Relaxed structures from a DFT study of an O vacancy holding one H in amorphous In-Zn oxide (In:Zn = 2:1)

They can include metastable forms and reference structures, such as a clean host or a free molecule. Learned potentials proposed many of the starting structures, and made any amorphous part.

A periodic cell (HIn48O95Zn24, charge +1), relaxed in HSE06:
168
Lattice="13.0111 0 0 0 13.0111 0 0 0 13.0111" pbc="T T T"
O 5.094 6.273 0.232
In 12.117 8.105 0.175
O 8.078 6.405 0.264
O 5.476 9.112 0.287
In 1.901 9.648 0.27
O 7.915 2.757 0.384
Zn 1.637 6.392 0.36
O 4.125 3.628 0.455
In 11.928 4.069 0.643
O 11.052 2.023 0.787
In 2.065 12.892 0.872
Zn 5.858 2.771 0.997
In 2.082 3.177 0.966
O 12.729 6.065 0.967
O 6.709 11.41 0.971
H 6.765 5.144 1.246
O 2.719 7.957 1.166
O 10.729 11.246 1.247
Zn 6.697 0.226 1.4
O 9.951 4.572 1.41
In 9.346 9.682 1.392
Zn 4.991 10.618 1.425
O 3.083 11.174 1.39
O 0.096 12.663 1.36
In 6.518 7.656 1.466
O 10.634 8.085 1.635
O 0.297 9.431 1.587
O 6.316 4.574 1.879
O 2.24 5.125 1.875
In 9.277 2.517 1.956
In 9.394 6.489 1.956
O 2.509 1.492 2.082
In 4.267 5.408 2.071
O 0.217 3.306 2.236
O 8.335 0.658 2.501
In 12.326 1.376 2.491
Zn 9.614 12.288 2.556
O 5.861 1.558 2.694
In 12.395 10.985 2.715
Zn 0.423 5.328 2.776
Zn 1.519 8.296 2.752
O 5.097 7.126 2.945
O 8.937 10.536 3.218
O 5.106 10.341 3.343
Zn 2.963 11.228 3.385
In 3.979 1.873 3.467
O 11.273 12.627 3.486
O 10.651 2.293 3.62
O 8.203 3.421 3.716
Zn 6.537 4.516 3.825
O 4.572 3.994 3.87
O 0.765 6.947 3.895
In 7.067 10.492 3.906
O 9.805 6.253 4.006
O 2.539 9.386 3.987
O 1.009 11.714 3.952
In 7.375 1.476 4.328
In 4.513 8.572 4.35
O 12.098 9.315 4.27
O 3.679 12.906 4.273
O 12.141 4.883 4.415
In 10.135 4.117 4.537
O 12.943 1.444 4.639
In 11.723 7.135 4.697
O 2.497 2.388 4.876
Zn 8.296 7.305 4.911
In 0.574 3.416 5.11
O 6.994 8.755 5.103
O 6.76 12.222 5.067
In 10.889 0.722 5.162
O 6.985 5.815 5.215
In 1.694 0.426 5.273
In 1.011 10.188 5.381
Zn 10.73 9.796 5.592
O 8.884 1.023 5.742
In 1.848 6.779 5.729
O 3.907 7.201 5.779
In 4.669 11.954 5.84
O 6.325 2.543 5.852
In 3.837 3.794 5.915
O 1.951 4.779 6.029
O 9.943 7.97 6.033
O 4.663 9.925 6.165
O 10.03 11.433 6.211
O 2.445 11.664 6.283
O 9.484 3.741 6.476
In 7.453 4.263 6.565
Zn 5.635 6.576 6.617
O 12.746 6.897 6.593
O 1.672 8.67 6.612
In 8.19 12.229 6.668
O 12.409 10.2 6.825
Zn 6.411 9.34 6.904
O 12.622 3.447 6.974
O 11.215 0.672 7.219
O 1.304 0.921 7.315
O 5.096 4.832 7.262
O 3.907 2.361 7.428
O 5.427 12.834 7.546
In 3.48 8.732 7.619
Zn 0.017 8.556 7.688
In 12.655 5.253 7.818
O 7.685 6.037 7.848
In 5.821 1.883 7.882
In 9.427 2.081 7.868
In 9.455 7.081 7.851
O 7.343 10.675 7.897
In 11.414 11.675 7.892
O 5.437 8.05 8.009
In 12.654 1.809 8.238
In 2.077 12.172 8.248
O 7.479 3.151 8.433
O 8.326 0.334 8.451
O 10.795 5.728 8.529
O 2.659 6.844 8.547
Zn 2.726 2.125 8.846
Zn 3.913 5.321 8.772
O 2.677 10.244 8.93
O 0.157 11.992 9.101
In 6.324 12.126 9.269
O 10.913 2.314 9.363
Zn 8.391 9.951 9.404
O 9.487 8.363 9.467
O 10.303 11.014 9.488
In 7.147 4.946 9.574
O 12.99 8.641 9.576
O 2.851 0.34 9.782
O 0.953 2.388 9.752
O 0.178 5.533 9.869
O 5.863 1.126 9.982
O 3.421 3.811 10.037
Zn 5.404 7.837 9.969
O 5.354 5.89 10.091
Zn 9.298 12.559 10.116
In 1.724 7.321 10.339
Zn 11.037 9.168 10.414
In 0.482 10.486 10.449
In 11.059 5.649 10.543
O 6.951 8.72 10.642
Zn 3.572 10.335 10.642
O 7.748 11.451 10.596
O 8.797 5.666 10.691
In 1.474 4.134 10.787
O 3.663 8.395 10.906
Zn 1.119 0.799 10.967
O 5.059 11.494 10.963
In 4.301 0.473 11.337
O 9.118 1.023 11.309
O 6.713 3.859 11.349
In 7.24 1.809 11.473
In 10.985 1.904 11.487
In 8.597 7.646 11.465
O 12.335 0.343 11.57
O 10.83 7.406 11.641
In 4.577 4.79 11.734
O 2.513 5.77 11.715
O 10.737 4.029 11.82
O 1.998 11.021 11.766
O 12.001 10.134 11.894
O 0.94 8.062 12.143
In 6.772 10.367 12.094
O 2.552 1.072 12.32
O 0.635 3.443 12.52
In 8.621 4.506 12.498
O 8.625 9.414 12.569
Zn 4.11 7.814 12.697
O 5.771 1.077 12.802
Zn 11.835 11.94 12.794

A periodic cell (HIn48O95Zn24, charge +1), relaxed in r2SCAN:
168
Lattice="13.0111 0 0 0 13.0111 0 0 0 13.0111" pbc="T T T"
O 4.91 6.231 0.084
In 12.123 8.333 0.102
Zn 1.806 6.468 0.329
In 1.988 9.666 0.281
O 5.668 8.976 0.373
O 7.822 2.633 0.451
O 4.122 3.607 0.556
O 8.289 6.864 0.562
In 11.888 3.953 0.653
O 11.063 1.932 0.813
In 2.12 12.831 0.836
O 6.808 11.385 0.872
In 2.06 3.12 0.987
Zn 5.861 2.778 1.055
O 12.236 6.032 1.228
O 2.841 8.006 1.192
In 9.265 9.864 1.166
O 10.743 11.339 1.186
O 9.778 4.474 1.315
In 6.38 7.165 1.304
O 0.137 12.616 1.318
Zn 6.702 0.188 1.385
O 3.231 11.146 1.371
Zn 5.165 10.528 1.485
O 10.661 8.395 1.583
O 0.377 9.434 1.59
O 6.527 4.869 1.669
O 2.144 5.2 1.785
In 10.135 6.444 1.792
In 9.277 2.404 1.958
In 4.242 5.279 2.049
O 2.437 1.422 2.114
O 0.23 3.291 2.301
O 8.307 0.578 2.546
In 12.358 1.315 2.5
Zn 9.607 12.244 2.595
O 5.865 1.532 2.661
In 12.382 10.948 2.685
Zn 0.361 5.339 2.78
Zn 1.574 8.266 2.763
O 5.126 7.028 2.92
O 8.842 10.453 3.055
In 3.984 1.809 3.421
O 5.252 10.327 3.382
Zn 2.981 11.194 3.353
O 11.285 12.595 3.465
O 10.668 2.271 3.629
Zn 6.648 4.569 3.608
O 8.188 3.348 3.683
O 4.639 3.965 3.751
O 9.822 6.315 3.881
O 0.774 6.947 3.905
O 1.014 11.676 3.913
O 2.598 9.373 3.975
In 7.157 10.487 4.184
O 3.658 12.853 4.226
In 4.591 8.543 4.319
O 12.099 9.311 4.277
In 7.321 1.441 4.37
O 12.087 4.9 4.422
In 10.082 4.101 4.522
O 12.954 1.414 4.645
In 11.728 7.136 4.734
O 2.547 2.353 4.847
Zn 8.32 7.232 4.875
In 0.585 3.412 5.044
O 7.036 5.739 5.147
O 6.82 8.485 5.068
O 6.665 12.421 5.104
In 1.704 0.399 5.242
In 10.897 0.671 5.177
In 1.001 10.158 5.364
Zn 10.734 9.821 5.607
H 8.259 10.394 5.671
O 8.894 1.049 5.772
In 3.914 3.764 5.838
In 1.855 6.742 5.772
O 3.914 7.203 5.752
In 4.653 11.964 5.836
O 6.244 2.524 5.886
O 2.015 4.74 5.881
O 9.93 7.975 6.005
O 10.248 11.589 6.111
O 4.701 9.932 6.168
O 2.42 11.627 6.264
O 9.434 3.809 6.477
Zn 5.668 6.615 6.526
In 7.365 4.265 6.6
O 12.713 6.866 6.643
O 1.661 8.648 6.615
In 8.27 12.149 6.613
O 12.633 3.461 6.924
Zn 6.449 9.308 6.881
O 12.401 10.133 6.858
O 11.218 0.712 7.25
O 5.13 4.871 7.181
O 1.357 0.962 7.3
O 3.891 2.466 7.474
In 3.496 8.736 7.586
Zn 0.024 8.516 7.72
O 5.103 12.825 7.669
In 9.387 2.08 7.819
In 9.408 7.105 7.833
In 5.78 1.858 7.916
In 12.479 5.216 7.862
O 7.654 6.039 7.918
O 7.273 10.672 7.924
In 11.498 11.709 7.886
O 5.45 8.04 7.989
In 12.659 1.832 8.21
In 2.172 12.22 8.225
O 8.246 0.306 8.391
O 7.457 3.154 8.49
O 2.677 6.821 8.5
O 10.641 5.701 8.636
Zn 3.929 5.279 8.7
Zn 2.683 2.143 8.835
O 2.622 10.242 8.94
O 0.216 12.049 9.077
In 6.284 12.134 9.228
O 10.879 2.41 9.288
Zn 8.352 9.952 9.391
O 10.299 11.029 9.435
O 9.463 8.38 9.47
O 0.004 8.633 9.612
In 7.193 4.929 9.683
O 2.822 0.37 9.825
O 0.909 2.388 9.758
O 0.129 5.581 9.86
Zn 5.389 7.773 9.921
O 5.859 1.142 10.004
O 3.365 3.792 10.012
O 5.333 5.842 10.047
Zn 9.271 12.565 10.061
In 1.685 7.289 10.294
Zn 10.994 9.274 10.397
In 0.558 10.512 10.388
O 7.727 11.47 10.542
Zn 3.585 10.343 10.605
In 10.977 5.638 10.654
O 6.896 8.671 10.661
In 1.384 4.141 10.774
O 3.642 8.406 10.871
Zn 1.117 0.805 10.971
O 5.047 11.479 10.982
O 8.671 5.621 11.064
O 9.108 1.02 11.258
In 4.29 0.484 11.355
In 10.969 1.933 11.38
O 12.325 0.365 11.501
In 7.233 1.808 11.516
O 6.565 3.862 11.478
In 8.62 7.699 11.486
In 4.483 4.704 11.668
O 2.479 5.75 11.655
O 10.831 7.467 11.652
O 10.983 3.969 11.78
O 2.028 11.056 11.784
O 12.055 10.187 11.853
In 6.744 10.366 12.023
O 0.973 7.962 12.233
O 2.531 1.141 12.344
O 8.768 9.61 12.285
O 0.653 3.469 12.563
Zn 4.165 7.921 12.636
O 5.725 1.039 12.823
Zn 11.851 12.038 12.775
In 8.021 4.698 13.008

A periodic cell (HIn48O95Zn24, charge +1), relaxed in HSE06:
168
Lattice="13.0111 0 0 0 13.0111 0 0 0 13.0111" pbc="T T T"
In 7.983 4.69 0.015
O 4.916 6.228 0.089
In 12.087 8.304 0.053
Zn 1.794 6.472 0.336
In 1.935 9.669 0.269
O 5.693 8.984 0.367
O 7.79 2.626 0.473
O 4.12 3.624 0.57
In 11.893 3.904 0.623
O 8.264 6.901 0.572
O 6.798 11.409 0.814
O 11.052 1.909 0.854
In 2.12 12.886 0.943
In 2.065 3.177 1.033
Zn 5.833 2.764 1.075
In 9.312 9.866 1.143
O 2.823 8.041 1.171
O 10.738 11.368 1.222
O 9.761 4.47 1.254
O 12.226 5.957 1.256
In 6.369 7.166 1.304
O 3.188 11.161 1.335
Zn 6.729 0.208 1.378
Zn 5.146 10.556 1.43
O 0.14 12.669 1.38
O 10.656 8.385 1.563
O 0.335 9.457 1.575
O 6.535 4.894 1.684
In 10.155 6.426 1.745
O 2.161 5.224 1.815
In 9.274 2.417 1.956
O 2.493 1.493 2.135
In 4.256 5.271 2.06
O 0.228 3.282 2.29
In 12.341 1.348 2.545
O 8.317 0.596 2.551
Zn 9.6 12.247 2.632
O 5.871 1.528 2.687
Zn 1.528 8.279 2.744
In 12.385 10.949 2.718
Zn 0.341 5.315 2.796
O 5.104 7.03 2.891
O 8.778 10.469 2.981
O 5.238 10.337 3.312
Zn 2.985 11.18 3.344
In 4.01 1.802 3.471
O 11.285 12.585 3.501
O 10.672 2.271 3.649
Zn 6.673 4.562 3.62
O 8.221 3.353 3.675
O 4.66 3.955 3.762
O 9.895 6.317 3.857
O 0.761 6.947 3.901
O 2.583 9.365 3.94
O 1.009 11.669 3.918
In 7.124 10.503 4.133
In 4.578 8.556 4.245
O 3.652 12.838 4.222
O 12.099 9.307 4.294
In 7.343 1.453 4.374
In 10.106 4.104 4.525
O 12.116 4.864 4.473
O 12.988 1.436 4.667
In 11.753 7.123 4.75
O 2.599 2.318 4.922
Zn 8.38 7.231 4.876
O 6.86 8.482 4.947
In 0.629 3.416 5.101
O 7.098 5.741 5.149
O 6.658 12.424 5.082
In 10.912 0.672 5.18
In 1.71 0.392 5.276
In 1.019 10.153 5.364
H 8.208 10.395 5.649
O 8.922 1.019 5.746
In 1.888 6.748 5.734
O 3.941 7.223 5.698
Zn 10.756 9.796 5.66
O 2.089 4.756 5.795
In 4.644 11.951 5.825
O 6.298 2.527 5.9
In 3.965 3.755 5.856
O 4.73 9.918 6.027
O 9.941 7.947 6.059
O 10.216 11.547 6.185
O 2.396 11.631 6.248
Zn 5.686 6.626 6.446
O 9.438 3.791 6.46
In 7.383 4.3 6.634
O 12.764 6.87 6.64
O 1.727 8.646 6.579
In 8.239 12.138 6.597
Zn 6.468 9.303 6.735
O 12.424 10.121 6.868
O 12.746 3.514 6.996
O 5.196 4.899 7.133
O 11.297 0.701 7.209
O 1.395 0.934 7.353
In 3.589 8.704 7.509
O 3.983 2.58 7.576
O 5.059 12.86 7.622
Zn 0.114 8.524 7.717
In 9.369 2.082 7.759
In 5.852 1.823 7.922
In 12.516 5.27 7.899
In 9.448 7.177 7.936
O 5.558 8.038 7.929
O 7.145 10.689 7.869
In 11.544 11.722 7.873
O 7.755 6.03 7.975
In 12.684 1.851 8.201
In 2.216 12.152 8.245
O 8.099 0.399 8.275
O 7.467 3.17 8.502
O 2.797 6.79 8.481
Zn 3.98 5.195 8.681
O 10.703 5.782 8.69
O 3.203 10.369 8.728
Zn 2.701 2.085 8.825
O 0.282 11.905 9.073
O 10.85 2.351 9.221
In 6.062 12.042 9.217
Zn 7.91 9.704 9.331
O 10.326 11.354 9.465
O 9.404 8.503 9.554
O 0.41 8.616 9.557
In 7.21 4.916 9.699
O 2.838 0.342 9.832
O 0.909 2.358 9.774
O 0.164 5.548 9.881
Zn 5.351 7.728 9.867
Zn 9.014 12.674 9.91
O 5.841 1.072 10.016
O 5.356 5.808 10.04
O 3.367 3.779 10.059
In 1.816 7.256 10.294
O 7.626 11.379 10.43
In 0.291 10.433 10.47
Zn 3.493 10.306 10.598
In 11.025 5.596 10.693
O 6.865 8.602 10.717
In 1.403 4.112 10.782
Zn 10.271 9.995 10.794
O 3.673 8.379 10.878
Zn 1.124 0.765 10.969
O 4.99 11.446 11.047
O 8.651 5.566 11.096
O 9.024 1.048 11.225
In 10.915 1.881 11.283
In 4.272 0.455 11.384
O 12.304 0.365 11.497
In 7.167 1.826 11.531
O 6.537 3.855 11.495
In 8.645 7.634 11.509
O 11.056 3.878 11.729
In 4.481 4.712 11.675
O 2.489 5.744 11.675
O 1.912 10.928 11.683
O 10.742 7.245 11.863
O 11.861 10.193 11.924
In 6.714 10.371 12.012
O 8.851 9.646 12.212
O 0.933 7.947 12.25
O 2.515 1.045 12.361
O 0.701 3.486 12.586
Zn 4.17 7.925 12.66
O 5.693 1.043 12.838
Zn 11.837 12.182 12.888
